Relaxed surfaces of Br13Cs12 (P2/m)

Miller indices refer to the conventional cell with roughly a = 6.0 Å, b = 8.6 Å, c = 40.1 Å, beta = 91.7°. A slab's termination, or an adsorbate's site, needn't be the most stable one. Unless it was free, the lattice is the bulk crystal's, which may come from another functional.

A (21-3) slab (104 Br and 96 Cs atoms), relaxed in r2SCAN+rVV10 with the first 74 atoms held:
200
Lattice="18.161 0 0 6.5738 40.7108 0 0 0 27.3714" pbc="T T F"
Cs 6.783 12.312 11.658
Br 21.938 24.559 11.712
Br 4.758 9.229 11.82
Cs 18.977 36.845 11.756
Cs 19.913 21.465 11.872
Br 16.908 33.766 11.936
Cs 2.754 6.134 11.971
Br 17.888 18.372 12.032
Cs 14.887 30.629 12.086
Br 0.736 3.095 12.23
Cs 15.863 15.278 12.191
Br 12.858 27.532 12.247
Br 13.838 12.182 12.351
Cs 10.833 24.436 12.406
Br 7.799 36.619 12.367
Cs 11.809 9.085 12.511
Br 8.808 21.342 12.566
Cs 5.781 33.579 12.626
Br 9.789 5.947 12.662
Cs 6.783 18.248 12.725
Cs 7.72 2.869 12.841
Br 21.938 30.484 12.777
Br 4.758 15.155 12.885
Cs 19.913 27.402 12.939
Cs 2.732 12.062 13.045
Br 17.888 24.309 13.099
Br 10.306 0.343 13.164
Br 18.869 8.965 13.204
Cs 14.838 36.59 13.173
Cs 15.863 21.216 13.259
Br 12.857 33.46 13.312
Cs 16.823 5.882 13.373
Br 13.838 18.122 13.419
Br 14.819 2.804 13.529
Cs 10.828 30.379 13.476
Cs 11.814 15.028 13.578
Br 8.808 27.281 13.634
Br 9.789 11.933 13.738
Cs 6.783 24.186 13.793
Br 21.938 36.41 13.843
Cs 7.768 8.836 13.895
Br 4.758 21.092 13.953
Cs 19.935 33.332 13.999
Br 5.739 5.754 14.059
Cs 20.894 17.999 14.112
Cs 3.759 2.625 14.198
Br 17.888 30.249 14.167
Br 8.291 38.871 14.207
Br 18.869 14.906 14.272
Cs 15.864 27.152 14.326
Cs 16.845 11.813 14.432
Br 13.838 24.06 14.486
Cs 10.877 36.346 14.53
Br 14.819 8.731 14.594
Cs 11.813 20.967 14.646
Cs 12.815 5.636 14.745
Br 8.808 33.268 14.71
Br 9.788 17.873 14.806
Cs 6.787 30.13 14.86
Br 10.797 2.596 15.004
Cs 7.763 14.779 14.965
Br 4.758 27.033 15.021
Br 5.739 11.683 15.125
Br 17.86 36.12 15.141
Cs 20.894 23.937 15.18
Cs 3.709 8.586 15.285
Br 18.869 20.843 15.34
Br 1.689 5.448 15.435
Cs 15.842 33.08 15.4
Cs 16.844 17.749 15.499
Cs 17.781 2.37 15.615
Br 13.838 29.985 15.551
Br 14.819 14.656 15.659
Cs 11.813 26.903 15.713
Br 7.792 12.994 8.211
Cs 4.735 25.156 8.315
Cs 5.915 10.122 8.35
Br 20.993 22.28 8.384
Cs 18.126 34.671 8.408
Cs 2.288 4.038 8.506
Br 3.929 7.045 8.477
Cs 19.022 19.23 8.583
Br 16.06 31.505 8.61
Br 20.074 37.543 8.586
Br 17.014 16.163 8.696
Br 6.769 40.117 8.684
Cs 14.027 28.454 8.759
Cs 14.945 13.137 8.871
Br 11.95 25.34 8.884
Br 12.998 9.997 9.027
Cs 10.974 6.975 9.114
Cs 9.952 22.229 9.117
Br 7.966 19.153 9.196
Br 6.827 34.122 9.193
Cs 6.149 15.882 9.274
Cs 23.06 31.277 9.324
Br 9.181 3.912 9.375
Br 21.175 28.037 9.351
Br 3.749 12.672 9.588
Cs 18.888 24.894 9.684
Br 15.865 37.094 9.739
Cs 1.793 9.629 9.765
Br 16.902 21.852 9.783
Br 17.973 6.325 9.866
Cs 13.874 34.045 9.856
Cs 14.887 18.733 9.976
Br 11.885 30.979 9.991
Cs 10.695 12.627 10.099
Br 12.873 15.688 10.142
Br 7.706 24.868 10.147
Cs 23.044 36.834 10.129
Cs 15.846 3.525 10.223
Cs 9.9 27.925 10.217
Br 0.474 1.193 10.431
Br 8.735 9.354 10.426
Cs 5.703 21.52 10.478
Br 20.842 33.772 10.536
Cs 6.748 6.19 10.552
Br 3.707 18.48 10.581
Cs 18.842 30.694 10.638
Cs 19.85 15.363 10.74
Br 4.625 3.002 10.848
Br 16.834 27.639 10.789
Cs 9.652 39.29 10.77
Br 17.762 12.292 10.928
Cs 14.725 24.526 10.993
Cs 15.766 9.211 11.069
Br 12.753 21.465 11.129
Cs 9.725 33.719 11.097
Br 13.777 6.16 11.209
Br 11.882 36.761 11.175
Cs 10.715 18.356 11.302
Br 7.732 30.591 11.371
Br 16.356 39.279 11.452
Cs 11.749 3.166 11.567
Br 8.768 15.384 11.635
Cs 5.759 27.617 11.722
Cs 12.838 11.598 15.65
Br 9.828 23.831 15.737
Cs 6.847 36.049 15.804
Br 8.814 40.646 15.92
Br 10.864 8.624 16.001
Cs 7.881 20.859 16.069
Br 6.715 2.454 16.197
Br 5.843 17.749 16.242
Br 22.981 33.054 16.162
Cs 8.871 5.496 16.274
Cs 20.991 30.004 16.302
Cs 3.871 14.689 16.378
Br 18.996 26.922 16.443
Br 13.972 36.213 16.523
Br 19.924 11.576 16.583
Cs 16.908 23.851 16.632
Cs 15.518 40.635 16.601
Cs 17.915 8.52 16.734
Br 15.915 5.443 16.835
Br 14.89 20.734 16.79
Cs 11.848 33.025 16.819
Cs 12.893 17.694 16.894
Br 9.862 29.86 16.945
Br 18.123 38.022 16.94
Cs 20.911 35.69 17.148
Cs 13.713 2.381 17.242
Cs 8.696 11.29 17.155
Br 10.89 14.347 17.225
Br 5.723 23.527 17.229
Cs 7.901 26.588 17.273
Br 6.711 8.236 17.381
Cs 3.709 20.481 17.396
Cs 4.722 5.169 17.515
Br 18.784 32.89 17.505
Br 2.731 2.121 17.633
Br 19.856 17.362 17.589
Cs 16.803 29.585 17.606
Cs 17.869 14.32 17.688
Br 14.847 26.542 17.783
Cs 13.698 7.938 18.047
Br 15.582 11.178 18.02
Br 9.415 35.303 17.997
Cs 12.447 23.333 18.097
Br 11.769 5.093 18.178
Br 10.63 20.061 18.175
Cs 8.645 16.985 18.254
Br 5.598 29.218 18.344
Cs 7.623 32.24 18.258
Br 6.646 13.875 18.488
Cs 21.812 26.078 18.5
Cs 4.569 10.76 18.613
Br 19.743 23.051 18.675
Br 18.401 39.808 18.687
Br 16.684 1.672 18.785
Br 2.536 7.71 18.761
Cs 17.735 19.985 18.788
Br 14.667 32.17 18.895
Cs 16.308 35.177 18.866
Cs 18.631 4.544 18.963
Br 15.764 16.935 18.987
Cs 12.681 29.093 19.021
Cs 13.861 14.059 19.057
Br 10.805 26.221 19.16

A (121) slab (78 Br and 72 Cs atoms), relaxed in r2SCAN+rVV10 with the first 58 atoms held:
150
Lattice="14.6979 0 0 5.9225 40.2936 0 0 0 27.9382" pbc="T T F"
Cs 5.581 26.449 12.168
Cs 12.931 26.449 12.169
Br 9.256 26.454 12.169
Br 16.605 26.453 12.169
Cs 3.158 11.271 12.307
Br 6.832 11.265 12.307
Cs 10.507 11.27 12.307
Br 14.181 11.266 12.307
Cs 5.595 32.438 12.822
Br 9.255 32.444 12.805
Cs 12.918 32.441 12.786
Br 16.605 32.501 12.811
Cs 3.158 17.268 12.944
Br 6.832 17.267 12.944
Cs 10.507 17.268 12.944
Br 14.181 17.267 12.944
Cs 8.058 2.057 13.04
Br 11.827 2.172 13.042
Cs 0.764 2.049 13.116
Br 4.409 2.111 13.085
Br 6.832 23.266 13.581
Cs 10.507 23.268 13.581
Br 14.181 23.266 13.581
Cs 17.856 23.268 13.582
Br 16.535 39.845 13.641
Br 4.409 8.099 13.721
Cs 8.086 8.078 13.723
Br 11.758 8.083 13.72
Cs 15.43 8.079 13.715
Br 6.832 29.253 14.217
Cs 10.51 29.273 14.223
Br 14.181 29.268 14.219
Cs 17.853 29.273 14.215
Br 15.326 37.8 14.297
Br 4.409 14.085 14.357
Cs 8.083 14.083 14.357
Br 11.758 14.085 14.357
Cs 15.433 14.083 14.357
Cs 10.478 35.302 14.822
Br 6.832 35.241 14.853
Br 14.112 35.18 14.896
Cs 17.882 35.294 14.898
Br 4.409 20.084 14.994
Cs 8.083 20.083 14.994
Br 11.758 20.084 14.994
Cs 15.432 20.083 14.994
Br 1.986 4.908 15.133
Cs 5.647 4.914 15.116
Br 9.335 4.85 15.127
Cs 13.022 4.91 15.152
Br 4.409 26.086 15.632
Cs 8.084 26.081 15.632
Br 11.758 26.085 15.632
Cs 15.432 26.081 15.631
Br 1.986 10.897 15.769
Cs 5.66 10.903 15.77
Br 9.335 10.898 15.77
Cs 13.009 10.903 15.77
Cs 0.934 5.644 8.236
Br 4.61 5.583 8.234
Br 11.96 5.565 8.231
Cs 8.3 5.561 8.258
Br 4.607 11.625 8.848
Cs 8.301 11.618 8.886
Br 11.957 11.619 8.851
Cs 15.65 11.629 8.885
Br 4.609 17.634 9.484
Cs 8.303 17.63 9.519
Br 11.958 17.634 9.484
Cs 15.653 17.632 9.519
Cs 12.682 2.345 9.568
Br 9.027 2.418 9.636
Br 1.747 2.563 9.603
Cs 5.338 2.439 9.653
Br 4.657 23.648 10.118
Br 12.006 23.647 10.119
Cs 5.443 8.438 10.238
Br 9.139 8.439 10.224
Cs 12.788 8.432 10.242
Br 1.788 8.456 10.233
Cs 8.355 23.644 10.153
Cs 15.704 23.645 10.152
Br 6.427 40.025 10.277
Br 12.073 29.632 10.747
Br 4.717 29.646 10.76
Cs 8.423 29.634 10.783
Cs 15.772 29.653 10.799
Br 19.999 37.883 10.818
Cs 5.437 14.449 10.877
Cs 12.785 14.449 10.877
Br 9.136 14.451 10.864
Br 16.484 14.455 10.866
Br 18.876 35.396 11.338
Br 11.688 35.617 11.437
Cs 15.227 35.691 11.426
Cs 5.441 20.457 11.514
Br 9.14 20.458 11.499
Cs 12.79 20.456 11.514
Br 16.489 20.459 11.5
Cs 8.104 35.689 11.473
Br 14.182 5.231 11.707
Cs 3.167 5.284 11.7
Br 6.846 5.26 11.695
Cs 10.515 5.28 11.663
Cs 8.075 32.067 16.238
Br 11.758 32.121 16.231
Br 19.093 32.091 16.243
Cs 15.424 32.071 16.275
Cs 5.8 16.895 16.425
Br 9.451 16.892 16.438
Cs 13.149 16.895 16.424
Br 16.8 16.893 16.439
Cs 3.137 1.663 16.465
Cs 10.712 1.661 16.512
Br 14.252 1.734 16.502
Br 7.063 1.956 16.6
Cs 10.168 7.698 17.14
Cs 5.805 22.902 17.061
Br 9.455 22.896 17.072
Cs 13.154 22.902 17.061
Br 16.803 22.9 17.074
Br 11.863 39.762 17.12
Cs 2.818 7.718 17.156
Br 6.524 7.705 17.178
Br 13.866 7.72 17.191
Cs 5.798 28.913 17.7
Br 9.454 28.896 17.705
Cs 13.151 28.919 17.696
Br 16.801 28.913 17.714
Br 10.737 37.62 17.662
Cs 2.886 13.707 17.785
Br 6.584 13.704 17.82
Cs 10.236 13.707 17.786
Br 13.933 13.704 17.819
Br 9.494 34.789 18.335
Cs 5.904 34.913 18.285
Br 16.913 34.933 18.302
Cs 2.938 19.722 18.419
Cs 10.287 19.719 18.419
Cs 13.258 35.007 18.37
Br 6.632 19.717 18.454
Br 13.981 19.718 18.455
Br 6.635 25.726 19.09
Cs 10.29 25.722 19.053
Br 13.982 25.732 19.088
Cs 17.638 25.733 19.053
Cs 10.307 31.708 19.702
Br 6.631 31.768 19.704
Br 13.98 31.786 19.707
Cs 17.639 31.79 19.68

A (12-2) slab (78 Br and 72 Cs atoms), relaxed in r2SCAN+rVV10 with the first 59 atoms held:
150
Lattice="14.6979 0 0 6.0799 40.5439 0 0 0 26.523" pbc="T T F"
Cs 5.581 28.654 11.449
Br 9.256 28.659 11.449
Cs 12.931 28.654 11.45
Br 16.605 28.658 11.449
Br 6.823 4.347 11.632
Cs 3.053 4.236 11.659
Cs 10.457 4.248 11.735
Br 14.103 4.299 11.689
Cs 10.478 37.892 11.746
Br 6.832 37.84 11.792
Br 14.112 37.792 11.849
Cs 17.882 37.903 11.822
Br 4.33 13.481 12.032
Cs 8.005 13.486 12.031
Br 11.679 13.481 12.032
Cs 15.354 13.486 12.032
Cs 5.581 22.693 12.371
Br 9.256 22.694 12.37
Cs 12.93 22.693 12.371
Br 16.605 22.694 12.37
Br 6.832 31.889 12.711
Cs 10.51 31.91 12.712
Br 14.181 31.904 12.709
Cs 17.853 31.909 12.704
Br 5.609 1.968 12.882
Cs 15.34 7.529 12.934
Br 4.33 7.471 12.961
Cs 8.018 7.535 12.97
Br 11.68 7.528 12.952
Cs 5.582 16.73 13.292
Br 9.256 16.732 13.292
Cs 12.93 16.73 13.292
Br 16.605 16.732 13.292
Br 6.832 25.94 13.631
Cs 10.507 25.941 13.63
Br 14.181 25.939 13.631
Cs 17.856 25.941 13.631
Br 4.4 0.16 14.04
Cs 8.071 35.136 13.953
Cs 15.446 35.142 13.989
Br 19.106 35.144 13.971
Br 11.758 35.201 13.961
Br 1.907 10.767 14.213
Cs 5.579 10.762 14.21
Br 9.256 10.782 14.211
Cs 12.933 10.763 14.218
Cs 3.158 19.978 14.552
Br 6.832 19.978 14.552
Cs 10.507 19.978 14.552
Br 14.181 19.977 14.552
Br 4.409 29.191 14.89
Cs 8.084 29.186 14.891
Br 11.758 29.19 14.89
Cs 15.432 29.185 14.891
Br 9.256 4.831 15.13
Cs 12.904 4.768 15.101
Br 1.976 4.879 15.073
Cs 5.611 4.78 15.176
Cs 20.329 38.424 15.188
Br 11.718 3.822 8.131
Cs 7.861 3.644 8.309
Cs 0.677 3.778 8.337
Br 4.261 3.793 8.304
Br 18.977 37.335 8.403
Br 11.605 37.354 8.402
Cs 15.314 37.377 8.41
Cs 7.911 37.336 8.452
Br 2.204 12.967 8.574
Cs 5.903 12.993 8.595
Br 9.552 12.961 8.575
Cs 13.249 12.995 8.595
Cs 3.518 22.205 8.928
Br 7.168 22.186 8.901
Cs 10.867 22.205 8.928
Br 14.517 22.186 8.901
Br 11.995 31.328 9.269
Br 19.341 31.34 9.275
Cs 8.336 31.355 9.305
Cs 15.692 31.379 9.313
Br 10.52 1.497 9.417
Br 9.13 6.883 9.531
Br 1.766 6.977 9.518
Cs 5.438 6.978 9.517
Cs 12.799 6.987 9.58
Cs 3.117 16.17 9.895
Br 6.796 16.18 9.858
Cs 10.466 16.167 9.896
Br 14.146 16.18 9.86
Br 4.414 25.39 10.201
Cs 8.086 25.379 10.236
Br 11.763 25.39 10.201
Cs 15.435 25.38 10.235
Cs 5.336 34.621 10.503
Br 9.046 34.599 10.477
Cs 12.679 34.603 10.47
Br 16.386 34.639 10.505
Br 15.365 40.237 10.593
Cs 2.885 10.245 10.741
Br 6.575 10.228 10.73
Cs 10.221 10.225 10.735
Br 13.93 10.241 10.732
Br 4.196 19.447 11.071
Br 11.545 19.446 11.071
Cs 7.848 19.461 11.082
Cs 15.196 19.462 11.083
Br 16.776 38.375 15.215
Cs 13.217 38.478 15.246
Br 9.358 38.368 15.318
Cs 3.314 14.023 15.503
Br 6.964 13.998 15.51
Cs 10.665 14.012 15.505
Br 14.318 13.994 15.517
Br 4.55 23.215 15.849
Cs 8.247 23.226 15.843
Br 11.899 23.215 15.849
Cs 15.596 23.226 15.843
Cs 5.784 32.45 16.179
Br 9.444 32.43 16.196
Br 16.788 32.438 16.206
Cs 13.137 32.452 16.172
Br 0.896 2.706 16.284
Cs 10.398 8.045 16.365
Br 14.103 7.999 16.36
Br 6.706 8.053 16.394
Cs 3.082 8.153 16.398
Br 4.366 17.276 16.726
Cs 8.041 17.301 16.689
Br 11.715 17.273 16.725
Cs 15.389 17.302 16.691
Cs 5.617 26.517 17.028
Cs 12.966 26.516 17.028
Br 9.291 26.481 17.068
Br 16.639 26.484 17.068
Br 6.607 35.74 17.349
Br 14.459 0.845 17.403
Cs 10.257 35.682 17.405
Br 13.93 35.733 17.401
Cs 17.598 35.735 17.386
Cs 14.973 11.242 17.659
Br 3.992 11.299 17.691
Cs 7.651 11.258 17.656
Br 11.348 11.251 17.667
Cs 5.247 20.481 17.994
Br 8.947 20.482 18.014
Cs 12.595 20.479 17.993
Br 16.295 20.483 18.015
Cs 10.175 29.683 18.329
Cs 17.524 29.688 18.329
Br 6.527 29.696 18.355
Br 13.873 29.699 18.35

A (212) slab (104 Br and 96 Cs atoms), relaxed in r2SCAN+rVV10 with the first 82 atoms held:
200
Lattice="18.161 0 0 2.3966 40.656 0 0 0 28.8288" pbc="T T F"
Cs 8.616 15.404 12.22
Br 11.622 27.651 12.259
Cs 14.583 39.937 12.306
Cs 3.542 6.215 12.387
Br 6.592 18.496 12.403
Cs 9.597 30.743 12.443
Br 5.639 1.778 12.499
Br 1.562 9.343 12.547
Cs 4.567 21.587 12.587
Br 7.573 33.838 12.625
Cs 17.693 12.423 12.734
Br 2.542 24.68 12.77
Cs 5.526 36.92 12.819
Br 15.672 15.519 12.915
Cs 18.678 27.773 12.953
Br 3.522 39.997 12.996
Br 10.642 6.389 13.055
Cs 13.647 18.613 13.098
Br 16.653 30.866 13.136
Cs 8.638 9.466 13.233
Br 11.622 21.706 13.281
Cs 14.632 33.962 13.317
Br 6.592 12.547 13.426
Cs 9.597 24.798 13.465
Br 12.603 37.042 13.504
Br 6.128 3.952 13.552
Cs 4.567 15.643 13.608
Br 7.573 27.89 13.648
Cs 17.743 6.449 13.745
Cs 10.622 40.17 13.664
Br 2.542 18.734 13.792
Cs 5.548 30.981 13.831
Br 15.672 9.525 13.945
Cs 18.678 21.826 13.975
Br 3.523 34.062 14.017
Cs 13.652 12.661 14.12
Br 16.653 24.919 14.159
Cs 19.68 37.156 14.193
Br 11.622 15.757 14.304
Cs 14.628 28.011 14.342
Br 17.606 40.166 14.316
Br 6.62 6.697 14.513
Cs 9.598 18.852 14.487
Br 12.603 31.106 14.525
Cs 4.545 9.707 14.636
Br 7.573 21.945 14.67
Cs 10.574 34.202 14.709
Br 2.542 12.801 14.812
Cs 5.548 25.037 14.853
Br 8.553 37.338 14.883
Cs 18.678 15.882 14.998
Br 3.523 28.129 15.037
Cs 6.483 40.414 15.084
Cs 13.603 6.693 15.165
Br 16.653 18.973 15.181
Cs 19.658 31.22 15.22
Br 15.7 2.256 15.277
Br 11.623 9.821 15.325
Cs 14.628 22.065 15.364
Br 17.634 34.316 15.403
Cs 9.593 12.901 15.511
Br 12.603 25.157 15.548
Cs 15.588 37.397 15.596
Br 7.573 15.997 15.692
Cs 10.578 28.25 15.731
Br 2.542 6.867 15.832
Br 13.584 40.474 15.774
Cs 5.547 19.091 15.876
Br 8.553 31.344 15.914
Cs 18.699 9.943 16.01
Br 3.523 22.183 16.059
Cs 6.533 34.44 16.095
Br 16.653 13.025 16.203
Cs 1.498 25.276 16.242
Br 16.19 4.429 16.33
Br 4.503 37.52 16.281
Cs 14.629 16.121 16.386
Br 17.634 28.367 16.426
Cs 2.522 40.648 16.442
Cs 9.643 6.926 16.523
Br 12.603 19.212 16.57
Cs 15.609 31.459 16.609
Cs 15.999 5.407 8.312
Br 13.841 8.216 8.495
Cs 11.782 11.443 8.544
Br 9.785 14.516 8.681
Cs 7.75 17.583 8.897
Br 4.674 5.796 9.086
Cs 2.758 8.641 9.094
Br 5.729 20.692 9.05
Br 18.815 11.762 9.216
Cs 3.713 23.748 9.259
Br 1.696 26.856 9.408
Cs 16.801 14.762 9.461
Br 14.771 17.833 9.598
Cs 17.853 29.907 9.608
Br 9.683 8.876 9.74
Br 14.092 1.266 9.759
Cs 11.569 5.89 9.756
Cs 12.762 20.885 9.815
Br 15.842 32.985 9.761
Cs 13.867 36.028 9.919
Cs 7.626 11.99 9.979
Br 10.748 23.974 9.951
Br 5.609 15.05 10.125
Br 0.421 6.239 10.243
Cs 8.766 27.026 10.181
Br 12.016 39.063 10.183
Cs 3.599 18.148 10.35
Br 6.761 30.119 10.33
Cs 16.691 9.27 10.447
Br 1.562 21.22 10.494
Cs 4.757 33.18 10.53
Br 14.573 12.195 10.582
Cs 17.723 24.322 10.712
Br 2.739 36.225 10.653
Cs 12.553 15.308 10.801
Br 14.346 3.52 10.853
Br 15.694 27.387 10.857
Cs 19.121 39.343 10.88
Cs 7.432 6.291 10.973
Br 10.541 18.356 10.962
Cs 13.701 30.475 11.073
Br 5.533 9.338 11.199
Cs 8.506 21.468 11.164
Br 11.67 33.531 11.24
Cs 3.45 12.386 11.334
Br 6.501 24.539 11.328
Cs 9.705 36.667 11.364
Br 1.443 15.451 11.499
Cs 4.467 27.648 11.521
Cs 17.571 18.553 11.688
Br 2.463 30.711 11.692
Br 7.674 39.625 11.705
Br 14.66 5.963 11.765
Cs 12.636 9.281 11.925
Br 15.572 21.599 11.858
Cs 18.59 33.823 11.889
Br 10.646 12.293 12.015
Br 16.61 36.928 12.04
Cs 13.558 24.672 12.052
Br 7.615 9.935 16.789
Cs 10.668 22.191 16.777
Br 13.579 34.57 16.814
Cs 5.636 13.04 16.94
Cs 11.59 37.582 16.903
Br 8.654 25.264 16.971
Br 7.169 0.245 17.064
Br 16.552 7.238 17.124
Br 3.602 16.152 17.137
Cs 6.654 28.31 17.14
Cs 1.597 19.215 17.307
Br 4.622 31.412 17.33
Cs 14.521 10.196 17.464
Br 17.725 22.324 17.501
Cs 2.614 34.478 17.495
Br 12.555 13.332 17.588
Br 18.692 37.525 17.63
Cs 15.72 25.395 17.665
Cs 10.525 16.388 17.756
Cs 5.105 7.52 17.949
Br 13.685 28.507 17.867
Cs 16.794 40.572 17.856
Br 7.483 2.687 17.976
Br 8.531 19.476 17.971
Cs 11.673 31.555 18.028
Cs 6.503 22.541 18.117
Br 3.326 10.638 18.176
Br 9.652 34.668 18.247
Cs 1.307 13.683 18.298
Br 4.502 25.643 18.335
Cs 7.535 37.593 18.382
Br 17.464 16.744 18.499
Cs 2.465 28.715 18.479
Br 12.21 7.8 18.646
Cs 15.46 19.837 18.648
Br 5.644 40.624 18.586
Br 18.616 31.813 18.704
Cs 16.599 34.873 18.85
Cs 10.359 10.835 18.91
Br 13.478 22.889 18.877
Cs 11.463 25.978 19.014
Cs 10.26 0.317 19.072
Br 7.737 4.941 19.07
Br 8.383 13.878 19.068
Br 14.542 37.987 19.089
Cs 6.372 16.956 19.22
Br 9.455 29.03 19.231
Br 4.368 20.007 19.421
Cs 7.424 32.101 19.368
Cs 2.352 23.115 19.57
Br 5.411 35.101 19.613
Br 17.155 0.411 19.743
Cs 3.306 38.222 19.735
Br 18.496 26.171 19.779
Cs 16.476 29.28 19.932
Br 14.44 32.347 20.148
Cs 12.443 35.42 20.285
Br 10.385 38.647 20.334
Cs 5.83 0.8 20.517

A (11-2) slab (78 Br and 72 Cs atoms), relaxed in r2SCAN+rVV10 with the first 59 atoms held:
150
Lattice="10.4485 0 0 4.387 41.0041 0 0 0 30.5329" pbc="T T F"
Br 10.085 25.703 12.504
Cs 3.101 19.549 12.589
Br 6.565 13.391 12.674
Cs 10.048 7.251 12.769
Br 8.38 35.061 12.977
Br 4.861 22.757 13.145
Cs 11.845 28.91 13.061
Cs 8.326 16.6 13.23
Br 1.341 10.459 13.311
Cs 4.768 4.252 13.378
Cs 10.101 38.302 13.499
Br 13.605 32.121 13.615
Cs 6.621 25.965 13.701
Br 10.085 19.808 13.785
Br 7.465 1.87 13.856
Cs 3.102 13.655 13.87
Br 6.566 7.447 13.966
Cs 4.935 35.32 14.186
Cs 11.845 23.016 14.341
Br 8.381 29.175 14.256
Br 4.861 16.862 14.426
Cs 8.322 10.698 14.51
Br 1.341 4.574 14.59
Br 6.676 38.511 14.733
Cs 10.144 32.387 14.814
Br 3.156 26.223 14.898
Cs 6.621 20.069 14.982
Cs 3.082 7.765 15.137
Br 10.085 13.91 15.068
Br 11.9 35.638 15.358
Br 6.614 0.211 15.467
Br 8.381 23.277 15.538
Cs 4.916 29.43 15.453
Cs 11.845 17.12 15.623
Br 4.861 10.964 15.708
Cs 8.365 4.783 15.824
Cs 13.698 38.834 15.945
Br 6.676 32.627 16.012
Cs 10.14 26.486 16.094
Br 3.156 20.328 16.179
Br 10.086 8.024 16.347
Cs 6.62 14.175 16.263
Br 11.9 29.695 16.65
Cs 8.418 35.835 16.554
Cs 4.916 23.536 16.735
Br 8.381 17.382 16.819
Br 4.91 5.135 16.904
Cs 1.4 11.22 16.908
Cs 13.656 32.906 17.202
Br 10.147 38.991 17.207
Br 6.676 26.744 17.291
Cs 10.141 20.59 17.376
Br 3.156 14.431 17.461
Cs 6.639 8.291 17.556
Cs 8.436 29.951 17.848
Br 4.971 36.102 17.764
Br 11.9 23.798 17.931
Cs 4.917 17.64 18.017
Br 8.381 11.499 18.098
Br 11.73 33.952 8.197
Br 8.282 21.754 8.405
Cs 4.822 27.917 8.378
Br 4.681 9.484 8.556
Cs 11.752 15.614 8.559
Cs 13.082 37.014 8.655
Br 6.482 30.915 8.834
Cs 7.901 3.066 8.869
Cs 9.959 24.7 8.94
Br 3.001 18.59 8.994
Br 0.255 0.685 9.098
Cs 6.422 12.398 9.114
Br 9.756 6.095 9.197
Cs 8.389 33.968 9.228
Br 11.899 27.857 9.343
Cs 4.93 21.597 9.399
Cs 1.325 9.177 9.505
Br 8.376 15.543 9.507
Br 4.715 3.509 9.904
Cs 13.471 31.447 9.883
Br 6.535 25.304 9.984
Br 9.907 37.399 10.027
Cs 9.984 19.165 10.059
Cs 6.36 6.875 10.199
Br 3.017 13.013 10.165
Br 4.872 34.783 10.542
Br 11.923 22.325 10.722
Cs 8.473 28.491 10.654
Br 14.239 39.98 10.712
Cs 4.965 16.188 10.831
Br 8.39 10.004 10.875
Cs 1.392 3.888 10.998
Br 10.097 31.574 11.326
Cs 6.661 37.771 11.263
Cs 3.15 25.414 11.444
Br 6.617 19.281 11.498
Cs 10.079 13.102 11.608
Br 3.044 6.994 11.667
Cs 11.764 34.708 11.752
Cs 8.314 22.479 11.946
Br 4.856 28.659 11.86
Br 11.787 16.356 12.034
Cs 4.772 10.17 12.11
Br 8.32 4.019 12.186
Br 13.498 38.035 12.345
Cs 6.58 31.864 12.375
Cs 1.452 5.317 18.252
Cs 6.734 39.381 18.306
Br 10.204 33.143 18.394
Cs 3.226 26.995 18.49
Br 6.671 20.86 18.573
Br 4.106 2.87 18.696
Br 3.211 8.571 18.718
Cs 10.157 14.695 18.653
Cs 11.956 36.298 18.817
Br 4.913 30.23 18.935
Cs 8.39 24.07 18.99
Br 11.845 17.924 19.109
Br 8.45 5.595 19.24
Cs 4.892 11.772 19.152
Br 13.728 39.306 19.539
Cs 6.585 33.281 19.599
Br 10.065 27.185 19.71
Cs 3.049 20.989 19.779
Br 6.549 14.882 19.886
Cs 10.082 8.612 19.98
Br 8.589 36.492 20.242
Br 3.346 1.147 20.312
Cs 11.995 30.293 20.373
Cs 5.205 5.845 20.511
Cs 8.472 17.997 20.543
Br 5.012 24.224 20.454
Br 1.513 11.935 20.61
Cs 10.439 39.943 20.637
Cs 6.6 27.865 21.02
Br 13.643 33.949 20.951
Br 10.09 21.679 21.108
Cs 3.081 15.562 21.187
Br 6.644 9.338 21.263
Cs 5.203 37.024 21.346
Br 8.532 30.911 21.438
Cs 12.032 24.785 21.496
Cs 8.541 12.476 21.642
Br 5.008 18.611 21.61
Br 1.874 6.323 21.726
Cs 10.26 33.85 21.886
Cs 6.712 21.567 22.049
Br 3.256 27.754 22.034
Br 7.13 39.889 21.973
Cs 3.276 9.348 22.23
Br 10.185 15.453 22.205
